Relaxed structures from a DFT study of CH3CH adsorbed on Al-terminated Al3Ti(110)

They can include metastable forms and reference structures, such as a clean host or a free molecule. Learned potentials proposed many of the starting structures, and made any amorphous part.

A slab (Al66C2H4Ti18), relaxed in rev-vdW-DF2 with the first 48 atoms held:
90
Lattice="10.842 0 0 -2.7105 12.9145 0 0 0 25" pbc="T T F"
Al 1.355 2.152 6
Al 4.066 2.152 6
Al 6.776 2.152 6
Al 9.487 2.152 6
Al -1.355 6.457 6
Al 1.355 6.457 6
Al 4.066 6.457 6
Al 6.776 6.457 6
Al -1.355 10.762 6
Al 1.355 10.762 6
Al 4.066 10.762 6
Al 6.776 10.762 6
Al 0 0 7.355
Ti 2.711 0 7.355
Al 5.421 0 7.355
Ti 8.132 0 7.355
Ti 0 4.305 7.355
Al 2.71 4.305 7.355
Ti 5.421 4.305 7.355
Al 8.132 4.305 7.355
Al 0 8.61 7.355
Ti 2.711 8.61 7.355
Al 5.421 8.61 7.355
Ti 8.131 8.61 7.355
Al 1.355 2.152 8.71
Al 4.066 2.152 8.71
Al 6.776 2.152 8.71
Al 9.487 2.152 8.71
Al -1.355 6.457 8.71
Al 1.355 6.457 8.71
Al 4.066 6.457 8.71
Al 6.776 6.457 8.71
Al -1.355 10.762 8.71
Al 1.355 10.762 8.71
Al 4.066 10.762 8.71
Al 6.776 10.762 8.71
Ti 0 0 10.066
Al 2.711 0 10.066
Ti 5.421 0 10.066
Al 8.132 0 10.066
Al 0 4.305 10.066
Ti 2.71 4.305 10.066
Al 5.421 4.305 10.066
Ti 8.132 4.305 10.066
Ti 0 8.61 10.066
Al 2.711 8.61 10.066
Ti 5.421 8.61 10.066
Al 8.131 8.61 10.066
Al 6.774 2.149 11.407
Al 1.356 2.154 11.408
Al 4.066 2.153 11.409
Al 9.487 2.151 11.408
Al -1.354 6.456 11.395
Al 6.774 6.456 11.396
Al -1.348 10.751 11.411
Al 1.362 10.765 11.403
Al 4.059 10.764 11.404
Al 6.77 10.752 11.411
Al 1.365 6.471 11.458
Al 4.057 6.471 11.454
Ti 2.71 0 12.788
Ti -0.007 4.3 12.776
Ti 5.427 4.301 12.777
Ti 8.131 8.611 12.767
Ti 5.421 12.911 12.783
Al 2.71 4.282 12.903
Al -0.018 8.607 12.914
Ti 2.712 8.59 12.878
Al 5.44 8.609 12.913
Al -0.001 0.01 12.968
Al 8.13 4.292 12.952
Al 2.712 12.912 12.962
Al 6.816 6.465 14.048
Al 9.445 6.464 14.047
Al 1.337 10.777 14.048
Al 4.084 10.778 14.049
Al 4.071 2.147 14.066
Al 1.35 2.151 14.066
Al 6.777 2.15 14.063
Al 9.485 2.154 14.065
Al 1.232 6.321 14.141
Al 4.188 6.329 14.133
Al -1.359 10.777 14.066
Al 6.782 10.776 14.067
H 2.695 8.381 14.883
C 2.709 7.256 15.095
C 2.726 7.233 16.635
H 2.733 6.202 17.019
H 3.617 7.743 17.041
H 1.84 7.738 17.059

A slab (Al66C2H4Ti18), relaxed in rev-vdW-DF2 with the first 48 atoms held:
90
Lattice="10.842 0 0 -2.7105 12.9145 0 0 0 25" pbc="T T F"
Al 1.355 2.152 6
Al 4.066 2.152 6
Al 6.776 2.152 6
Al 9.487 2.152 6
Al -1.355 6.457 6
Al 1.355 6.457 6
Al 4.066 6.457 6
Al 6.776 6.457 6
Al -1.355 10.762 6
Al 1.355 10.762 6
Al 4.066 10.762 6
Al 6.776 10.762 6
Al 0 0 7.355
Ti 2.711 0 7.355
Al 5.421 0 7.355
Ti 8.132 0 7.355
Ti 0 4.305 7.355
Al 2.71 4.305 7.355
Ti 5.421 4.305 7.355
Al 8.132 4.305 7.355
Al 0 8.61 7.355
Ti 2.711 8.61 7.355
Al 5.421 8.61 7.355
Ti 8.131 8.61 7.355
Al 1.355 2.152 8.71
Al 4.066 2.152 8.71
Al 6.776 2.152 8.71
Al 9.487 2.152 8.71
Al -1.355 6.457 8.71
Al 1.355 6.457 8.71
Al 4.066 6.457 8.71
Al 6.776 6.457 8.71
Al -1.355 10.762 8.71
Al 1.355 10.762 8.71
Al 4.066 10.762 8.71
Al 6.776 10.762 8.71
Ti 0 0 10.066
Al 2.711 0 10.066
Ti 5.421 0 10.066
Al 8.132 0 10.066
Al 0 4.305 10.066
Ti 2.71 4.305 10.066
Al 5.421 4.305 10.066
Ti 8.132 4.305 10.066
Ti 0 8.61 10.066
Al 2.711 8.61 10.066
Ti 5.421 8.61 10.066
Al 8.131 8.61 10.066
Al 4.062 2.15 11.397
Al 6.779 2.151 11.396
Al -1.354 6.462 11.402
Al 1.354 6.461 11.402
Al 4.066 6.452 11.41
Al 6.777 6.452 11.411
Al -1.354 10.761 11.406
Al 1.353 10.756 11.407
Al 4.067 10.756 11.408
Al 6.775 10.76 11.406
Al 1.342 2.162 11.485
Al 9.5 2.163 11.485
Ti 0 4.357 12.736
Ti 5.421 4.294 12.778
Ti 2.711 8.601 12.785
Ti 8.131 8.613 12.792
Ti 0.013 12.899 12.763
Ti 5.409 12.901 12.763
Al 2.711 12.887 12.939
Al 8.131 12.896 12.879
Al 2.703 4.274 12.973
Al 8.14 4.274 12.972
Al 0.001 8.602 12.963
Al 5.421 8.603 12.971
Al 4.095 2.128 14.047
Al 6.746 2.128 14.047
Al 1.363 6.449 14.055
Al 4.071 6.45 14.063
Al 6.773 6.454 14.065
Al 9.48 6.451 14.055
Al -1.349 10.77 14.065
Al 1.357 10.757 14.062
Al 4.067 10.758 14.064
Al 6.769 10.77 14.064
Al 1.446 2.054 14.205
Al 9.397 2.054 14.206
C 0.001 2.3 15.556
H 0.002 3.34 15.926
H 0.002 0.245 16.346
C 0.002 1.285 16.714
H 0.89 1.397 17.359
H 9.956 1.396 17.36

A slab (Al66C2H4Ti18), relaxed in rev-vdW-DF2 with the first 48 atoms held:
90
Lattice="10.842 0 0 -2.7105 12.9145 0 0 0 25" pbc="T T F"
Al 1.355 2.152 6
Al 4.066 2.152 6
Al 6.776 2.152 6
Al 9.487 2.152 6
Al -1.355 6.457 6
Al 1.355 6.457 6
Al 4.066 6.457 6
Al 6.776 6.457 6
Al -1.355 10.762 6
Al 1.355 10.762 6
Al 4.066 10.762 6
Al 6.776 10.762 6
Al 0 0 7.355
Ti 2.711 0 7.355
Al 5.421 0 7.355
Ti 8.132 0 7.355
Ti 0 4.305 7.355
Al 2.71 4.305 7.355
Ti 5.421 4.305 7.355
Al 8.132 4.305 7.355
Al 0 8.61 7.355
Ti 2.711 8.61 7.355
Al 5.421 8.61 7.355
Ti 8.131 8.61 7.355
Al 1.355 2.152 8.71
Al 4.066 2.152 8.71
Al 6.776 2.152 8.71
Al 9.487 2.152 8.71
Al -1.355 6.457 8.71
Al 1.355 6.457 8.71
Al 4.066 6.457 8.71
Al 6.776 6.457 8.71
Al -1.355 10.762 8.71
Al 1.355 10.762 8.71
Al 4.066 10.762 8.71
Al 6.776 10.762 8.71
Ti 0 0 10.066
Al 2.711 0 10.066
Ti 5.421 0 10.066
Al 8.132 0 10.066
Al 0 4.305 10.066
Ti 2.71 4.305 10.066
Al 5.421 4.305 10.066
Ti 8.132 4.305 10.066
Ti 0 8.61 10.066
Al 2.711 8.61 10.066
Ti 5.421 8.61 10.066
Al 8.131 8.61 10.066
Al 1.354 2.148 11.402
Al 9.489 2.149 11.402
Al 4.065 2.158 11.41
Al 6.776 2.158 11.41
Al 4.063 6.459 11.396
Al 6.78 6.46 11.397
Al -1.357 10.764 11.406
Al 1.357 10.764 11.406
Al 4.064 10.769 11.408
Al 6.779 10.768 11.407
Al -1.342 6.447 11.485
Al 1.342 6.446 11.485
Ti 0 4.253 12.737
Ti 8.131 0.009 12.785
Ti 5.422 4.315 12.778
Ti 2.724 8.623 12.763
Ti 8.119 8.625 12.763
Ti 0.001 12.912 12.792
Al 0.001 8.628 12.88
Al 5.421 8.637 12.939
Al -0.001 0.008 12.963
Al 5.422 0.006 12.971
Al 2.703 4.336 12.971
Al 8.139 4.336 12.972
Al 4.097 6.481 14.046
Al 6.748 6.482 14.047
Al 1.363 2.159 14.055
Al 4.07 2.156 14.065
Al 6.772 2.16 14.063
Al 9.48 2.161 14.055
Al -1.36 10.755 14.065
Al 1.363 10.754 14.064
Al 4.065 10.766 14.063
Al 6.775 10.767 14.062
Al 1.446 6.557 14.206
Al 9.396 6.558 14.206
C 0 6.31 15.555
H -0.001 5.269 15.926
H 0.002 8.364 16.343
C 0.001 7.325 16.715
H -0.887 7.215 17.36
H 0.889 7.213 17.36

A slab (Al66C2H4Ti18), relaxed in rev-vdW-DF2 with the first 48 atoms held:
90
Lattice="10.842 0 0 -2.7105 12.9145 0 0 0 25" pbc="T T F"
Al 1.355 2.152 6
Al 4.066 2.152 6
Al 6.776 2.152 6
Al 9.487 2.152 6
Al -1.355 6.457 6
Al 1.355 6.457 6
Al 4.066 6.457 6
Al 6.776 6.457 6
Al -1.355 10.762 6
Al 1.355 10.762 6
Al 4.066 10.762 6
Al 6.776 10.762 6
Al 0 0 7.355
Ti 2.711 0 7.355
Al 5.421 0 7.355
Ti 8.132 0 7.355
Ti 0 4.305 7.355
Al 2.71 4.305 7.355
Ti 5.421 4.305 7.355
Al 8.132 4.305 7.355
Al 0 8.61 7.355
Ti 2.711 8.61 7.355
Al 5.421 8.61 7.355
Ti 8.131 8.61 7.355
Al 1.355 2.152 8.71
Al 4.066 2.152 8.71
Al 6.776 2.152 8.71
Al 9.487 2.152 8.71
Al -1.355 6.457 8.71
Al 1.355 6.457 8.71
Al 4.066 6.457 8.71
Al 6.776 6.457 8.71
Al -1.355 10.762 8.71
Al 1.355 10.762 8.71
Al 4.066 10.762 8.71
Al 6.776 10.762 8.71
Ti 0 0 10.066
Al 2.711 0 10.066
Ti 5.421 0 10.066
Al 8.132 0 10.066
Al 0 4.305 10.066
Ti 2.71 4.305 10.066
Al 5.421 4.305 10.066
Ti 8.132 4.305 10.066
Ti 0 8.61 10.066
Al 2.711 8.61 10.066
Ti 5.421 8.61 10.066
Al 8.131 8.61 10.066
Al 6.774 2.147 11.406
Al 9.488 2.146 11.407
Al 1.354 2.151 11.405
Al 4.066 2.152 11.405
Al -1.352 6.456 11.396
Al 6.773 6.455 11.397
Al -1.355 10.758 11.41
Al 1.355 10.766 11.399
Al 4.065 10.765 11.4
Al 6.776 10.757 11.409
Al 1.369 6.468 11.487
Al 4.052 6.467 11.487
Ti 2.711 8.657 12.742
Ti 2.71 0.005 12.788
Ti -0.014 4.292 12.761
Ti 5.434 4.29 12.762
Ti 8.131 8.601 12.778
Ti 5.422 12.908 12.784
Al 2.71 4.298 12.879
Al 8.132 4.279 12.937
Al 5.422 0.001 12.959
Al 0.008 8.577 12.982
Al 5.413 8.577 12.981
Al -2.711 12.91 12.97
Al 6.807 6.436 14.047
Al 9.455 6.436 14.047
Al 1.348 10.767 14.048
Al 4.074 10.764 14.048
Al 1.35 2.162 14.062
Al 4.069 2.162 14.064
Al 6.778 2.151 14.062
Al 9.489 2.15 14.062
Al -1.358 10.759 14.064
Al 6.781 10.756 14.062
Al 1.259 6.35 14.217
Al 4.161 6.351 14.217
C 2.71 6.549 15.572
H 2.71 5.562 16.079
H 2.701 8.677 16.109
C 2.709 7.69 16.595
H 3.6 7.659 17.246
H 1.825 7.649 17.254

A slab (Al66C2H4Ti18), relaxed in rev-vdW-DF2 with the first 48 atoms held:
90
Lattice="10.842 0 0 -2.7105 12.9145 0 0 0 25" pbc="T T F"
Al 1.355 2.152 6
Al 4.066 2.152 6
Al 6.776 2.152 6
Al 9.487 2.152 6
Al -1.355 6.457 6
Al 1.355 6.457 6
Al 4.066 6.457 6
Al 6.776 6.457 6
Al -1.355 10.762 6
Al 1.355 10.762 6
Al 4.066 10.762 6
Al 6.776 10.762 6
Al 0 0 7.355
Ti 2.711 0 7.355
Al 5.421 0 7.355
Ti 8.132 0 7.355
Ti 0 4.305 7.355
Al 2.71 4.305 7.355
Ti 5.421 4.305 7.355
Al 8.132 4.305 7.355
Al 0 8.61 7.355
Ti 2.711 8.61 7.355
Al 5.421 8.61 7.355
Ti 8.131 8.61 7.355
Al 1.355 2.152 8.71
Al 4.066 2.152 8.71
Al 6.776 2.152 8.71
Al 9.487 2.152 8.71
Al -1.355 6.457 8.71
Al 1.355 6.457 8.71
Al 4.066 6.457 8.71
Al 6.776 6.457 8.71
Al -1.355 10.762 8.71
Al 1.355 10.762 8.71
Al 4.066 10.762 8.71
Al 6.776 10.762 8.71
Ti 0 0 10.066
Al 2.711 0 10.066
Ti 5.421 0 10.066
Al 8.132 0 10.066
Al 0 4.305 10.066
Ti 2.71 4.305 10.066
Al 5.421 4.305 10.066
Ti 8.132 4.305 10.066
Ti 0 8.61 10.066
Al 2.711 8.61 10.066
Ti 5.421 8.61 10.066
Al 8.131 8.61 10.066
Al 6.774 2.147 11.406
Al 9.489 2.146 11.407
Al 1.354 2.151 11.405
Al 4.067 2.151 11.405
Al -1.352 6.456 11.396
Al 6.773 6.455 11.398
Al -1.354 10.758 11.409
Al 1.356 10.766 11.4
Al 4.065 10.765 11.401
Al 6.776 10.757 11.409
Al 1.369 6.468 11.486
Al 4.052 6.467 11.486
Ti 2.71 8.656 12.742
Ti 2.71 0.005 12.789
Ti -0.013 4.292 12.761
Ti 5.435 4.29 12.761
Ti 8.132 8.601 12.778
Ti 5.422 12.908 12.784
Al 2.71 4.298 12.879
Al 8.132 4.279 12.937
Al 5.421 0 12.959
Al 0.008 8.577 12.982
Al 5.413 8.577 12.982
Al 8.131 12.91 12.97
Al 6.808 6.435 14.047
Al 9.455 6.436 14.047
Al 1.348 10.765 14.049
Al 4.073 10.763 14.049
Al 1.349 2.162 14.061
Al 4.069 2.162 14.064
Al 6.778 2.15 14.062
Al 9.488 2.15 14.062
Al -1.358 10.759 14.064
Al 6.781 10.755 14.062
Al 4.163 6.35 14.216
Al 1.26 6.353 14.217
C 2.713 6.546 15.571
H 2.709 5.557 16.075
H 2.73 8.672 16.114
C 2.716 7.684 16.599
H 1.822 7.655 17.245
H 3.597 7.638 17.261
